Relaxed structures: R-3m RbLaS2(10-14) on P-4m2 Si3Ge(112) [diamond structure (110)]

3 cells of RbLaS2(10-14) on 3 of Si3Ge(112), with [20-2-1] along [20-1]; the film is strained by +4.5% and +4.0% in the plane and −1.7% along its normal. The learned potential PET-MAD placed the film on the substrate, for up to three pairs of terminations. DFT then relaxed up to 6 Å on each side of the interface, with the rest of the substrate held and the rest of the film rigid, and the same atoms of each slab alone.

The interface (36 Ge, 12 H, 18 La, 18 Rb, 36 S and 108 Si atoms), relaxed in r2SCAN+rVV10:
228
Lattice="5.4703 7.7543 0 -10.9406 7.7543 0 0 0 56" pbc="T T F"
H -1.89 1.839 7.622
H -4.942 3.796 7.607
H 0.528 3.796 7.607
H -7.316 5.804 7.591
H -1.846 5.804 7.591
H 3.625 5.804 7.591
H -10.456 7.722 7.634
H -4.986 7.722 7.634
H 0.485 7.722 7.634
H -7.36 9.593 7.622
H -1.89 9.593 7.622
H -4.942 11.55 7.607
Si -4.063 3.798 8.815
Si 1.407 3.798 8.815
Ge -2.754 5.775 8.831
Ge 2.717 5.775 8.831
Si -8.218 9.62 8.848
Si -2.747 9.62 8.848
Si 2.723 9.62 8.848
Si -4.063 11.552 8.815
Ge -2.753 13.53 8.831
Si -9.588 7.719 8.85
Si -4.117 7.719 8.85
Si 1.353 7.719 8.85
Si -1.355 1.853 10.735
Ge 0.006 3.818 10.743
Si -6.826 9.607 10.735
Si -1.355 9.607 10.735
Ge -5.465 11.573 10.743
Ge 0.006 11.573 10.743
Si -6.844 5.774 10.77
Si -1.374 5.774 10.77
Si -5.474 7.686 10.763
Si -0.004 7.686 10.763
Si -6.844 13.529 10.77
Si -5.474 15.441 10.763
Si -4.105 3.836 12.71
Si 1.366 3.836 12.71
Si -2.733 5.747 12.691
Si 2.737 5.747 12.691
Si -9.567 7.663 12.667
Si -4.097 7.663 12.667
Si 1.374 7.663 12.667
Ge -8.206 9.629 12.686
Ge -2.736 9.629 12.686
Ge 2.735 9.629 12.686
Si -4.105 11.59 12.71
Si -2.733 13.502 12.691
Si -1.368 1.885 14.643
Si 0 3.805 14.623
Si -6.838 5.724 14.604
Si -1.368 5.724 14.604
Ge -5.47 7.682 14.623
Ge 0 7.682 14.623
Si -6.838 9.64 14.643
Si -1.368 9.64 14.643
Si -5.47 11.559 14.623
Si 0 11.559 14.623
Si -6.838 13.478 14.604
Ge -5.47 15.436 14.623
Si -4.103 3.794 16.543
Si 1.368 3.794 16.543
Si -4.103 11.549 16.543
Ge -2.735 5.752 16.562
Ge 2.735 5.752 16.562
Si -9.573 7.71 16.581
Si -4.103 7.71 16.581
Si 1.368 7.71 16.581
Si -8.205 9.629 16.562
Si -2.735 9.629 16.562
Si 2.735 9.629 16.562
Ge -2.735 13.507 16.562
Si -1.368 1.865 18.481
Ge 0 3.823 18.5
Si -6.838 5.781 18.52
Si -1.368 5.781 18.52
Si -5.47 7.7 18.5
Si 0 7.7 18.5
Si -6.838 9.619 18.481
Si -1.368 9.619 18.481
Ge -5.47 11.577 18.5
Ge 0 11.577 18.5
Si -6.838 13.535 18.52
Si -5.47 15.454 18.5
Si -2.735 5.77 20.439
Si 2.735 5.77 20.439
Si -9.573 7.69 20.42
Si -4.103 7.69 20.42
Si 1.368 7.69 20.42
Ge -8.205 9.648 20.439
Ge -2.735 9.648 20.439
Ge 2.735 9.648 20.439
Si -2.735 13.525 20.439
Si -4.103 3.851 20.458
Si 1.368 3.851 20.458
Si -4.103 11.605 20.458
Si -1.368 1.922 22.397
Si 0 3.841 22.378
Si -6.838 5.76 22.358
Si -1.368 5.76 22.358
Ge -5.47 7.718 22.378
Ge 0 7.718 22.378
Si -6.838 9.676 22.397
Si -1.368 9.676 22.397
Si -5.47 11.595 22.378
Si 0 11.595 22.378
Si -6.838 13.514 22.358
Ge -5.47 15.472 22.378
Si -4.103 3.831 24.297
Si 1.368 3.831 24.297
Ge -2.735 5.788 24.316
Ge 2.735 5.789 24.316
Si -9.573 7.746 24.335
Si -4.103 7.746 24.335
Si 1.368 7.746 24.335
Si -8.205 9.666 24.316
Si -2.735 9.666 24.316
Si 2.735 9.666 24.316
Si -4.103 11.585 24.297
Ge -2.735 13.543 24.316
Ge -0.038 3.876 26.237
Si -5.471 7.715 26.24
Si 5.449 7.726 26.242
Si -6.804 9.651 26.179
Si -1.388 1.907 26.284
Si -6.836 5.791 26.296
Si -1.404 5.829 26.298
Si -0.011 7.745 26.26
Si -1.391 9.649 26.25
Ge -5.427 11.592 26.261
Ge 0.001 11.583 26.292
Si -6.817 13.541 26.258
Si 1.456 3.821 28.132
Si -9.537 7.719 28.08
Ge -8.142 9.632 28.11
Si -2.836 5.799 28.174
Si 2.74 5.799 28.202
Si -4.207 7.717 28.217
Si 1.453 7.737 28.168
Ge -2.782 9.635 28.197
Si -2.756 13.548 28.213
Ge -2.714 1.981 28.322
Si -4.172 3.894 28.337
Si -4.129 11.639 28.272
Ge -0.406 7.792 29.572
Si -6.335 13.514 29.577
Si -0.209 3.91 29.734
Si -1.526 5.789 30.147
Si -1.142 1.772 30.229
Si -6.931 5.942 30.189
Ge -10.565 7.676 30.239
Ge -5.44 7.889 30.236
Si -7.091 9.683 30.208
Si -1.5 9.716 30.246
Si -5.527 11.462 30.15
Si -0.166 11.676 30.234
S -8.071 6.078 32.109
S -1.721 1.483 32.323
S -4.761 3.894 32.278
La -9.106 9.243 32.624
Rb 0.609 7.943 32.818
La -1.899 4.34 32.86
Rb -3.318 10.496 32.861
Rb -6.781 12.978 32.934
S 1 4.281 33.034
La -5.414 6.778 33.01
S -2.601 7.086 33.3
S -6.375 9.509 33.326
S -9.309 9.234 35.65
S -1.936 4.148 35.748
S -5.577 6.694 35.882
Rb 3.725 8.371 35.896
Rb 0.057 10.907 35.866
Rb -3.529 13.453 35.913
La 1.018 4.408 35.966
La -2.598 7.074 36.06
La -6.348 9.578 36.063
S 0.384 7.334 36.154
S -3.34 9.967 36.197
S -6.992 12.521 36.172
S 1.107 4.589 38.889
S -2.54 7.174 38.889
S -6.187 9.759 38.889
Rb -2.312 3.615 39.064
Rb -5.959 6.2 39.064
La 0.421 7.495 39.064
Rb -9.606 8.785 39.064
La -3.226 10.08 39.064
La -6.872 12.665 39.064
S 3.384 7.812 39.24
S -0.263 10.397 39.24
S -3.91 12.982 39.24
S 0.507 7.617 41.951
S -3.14 10.201 41.951
S -6.786 12.786 41.951
Rb 0.735 4.058 42.127
Rb -2.912 6.643 42.127
La 3.469 7.938 42.126
Rb -6.558 9.227 42.127
La -0.178 10.523 42.126
La -3.825 13.107 42.126
S -2.686 3.085 42.303
S -6.333 5.67 42.303
S -9.98 8.255 42.303
S 3.542 8.033 45.034
S -0.105 10.617 45.034
S -3.752 13.202 45.034
La -2.631 3.159 45.206
La -6.277 5.744 45.206
Rb 0.142 7.09 45.172
La -9.924 8.329 45.206
Rb -3.505 9.675 45.172
Rb -7.152 12.259 45.172
S 0.351 3.506 45.289
S -3.296 6.09 45.289
S -6.942 8.675 45.289
S -2.48 3.37 48.041
La 0.505 3.723 48.036
S -6.127 5.955 48.041
La -3.142 6.308 48.036
S -9.773 8.54 48.041
La -6.789 8.892 48.036
S -0.293 6.468 48.333
Rb 3.179 7.516 48.325
S -3.94 9.053 48.333
Rb -0.468 10.101 48.325
S -7.587 11.638 48.333
Rb -4.115 12.686 48.325

The strained slab of R-3m RbLaS2(10-14) alone (18 La, 18 Rb and 36 S atoms), relaxed in r2SCAN+rVV10:
72
Lattice="5.4703 7.7543 0 -10.9406 7.7543 0 0 0 28.8" pbc="T T F"
Rb 0.61 8.056 6.641
Rb -3.033 10.65 6.644
Rb -6.675 13.234 6.644
S -1.385 1.361 6.662
S -5.034 3.946 6.663
S -8.679 6.531 6.662
La -2.17 4.122 6.934
S 0.807 4.461 6.932
La -5.816 6.707 6.933
S -2.838 7.044 6.933
La -9.462 9.294 6.933
S -6.485 9.63 6.933
S -2.017 4.338 9.694
S -5.664 6.923 9.693
S -9.31 9.508 9.693
La 0.958 4.673 9.787
La -2.689 7.257 9.787
Rb 3.66 8.5 9.829
La -6.335 9.842 9.787
Rb 0.013 11.085 9.829
Rb -3.635 13.668 9.829
S 0.254 7.546 9.959
S -3.393 10.131 9.959
S -7.04 12.716 9.959
S 1.012 4.746 12.696
S -2.635 7.33 12.696
S -6.282 9.915 12.696
Rb -2.407 3.771 12.871
Rb -6.054 6.356 12.871
La 0.326 7.652 12.871
Rb -9.701 8.941 12.871
La -3.321 10.236 12.871
La -6.968 12.821 12.871
S 3.288 7.969 13.047
S -0.359 10.553 13.047
S -4.006 13.138 13.047
S 0.412 7.773 15.758
S -3.235 10.358 15.758
S -6.882 12.943 15.758
Rb 0.64 4.214 15.934
Rb -3.007 6.799 15.934
La 3.373 8.094 15.933
Rb -6.654 9.384 15.934
La -0.274 10.679 15.933
La -3.92 13.264 15.933
S -2.782 3.241 16.11
S -6.428 5.826 16.11
S -10.075 8.411 16.11
S 3.447 8.189 18.841
S -0.2 10.774 18.841
S -3.847 13.359 18.841
La -2.726 3.315 19.013
La -6.373 5.9 19.013
Rb 0.047 7.246 18.979
La -10.02 8.485 19.013
Rb -3.6 9.831 18.979
Rb -7.247 12.416 18.979
S 0.256 3.662 19.096
S -3.391 6.247 19.096
S -7.038 8.832 19.096
S -2.575 3.527 21.848
La 0.409 3.879 21.843
S -6.222 6.112 21.848
La -3.238 6.464 21.843
S -9.869 8.696 21.848
La -6.885 9.049 21.843
S -0.388 6.625 22.14
Rb 3.083 7.673 22.132
S -4.035 9.21 22.14
Rb -0.564 10.257 22.132
S -7.682 11.794 22.14
Rb -4.211 12.842 22.132
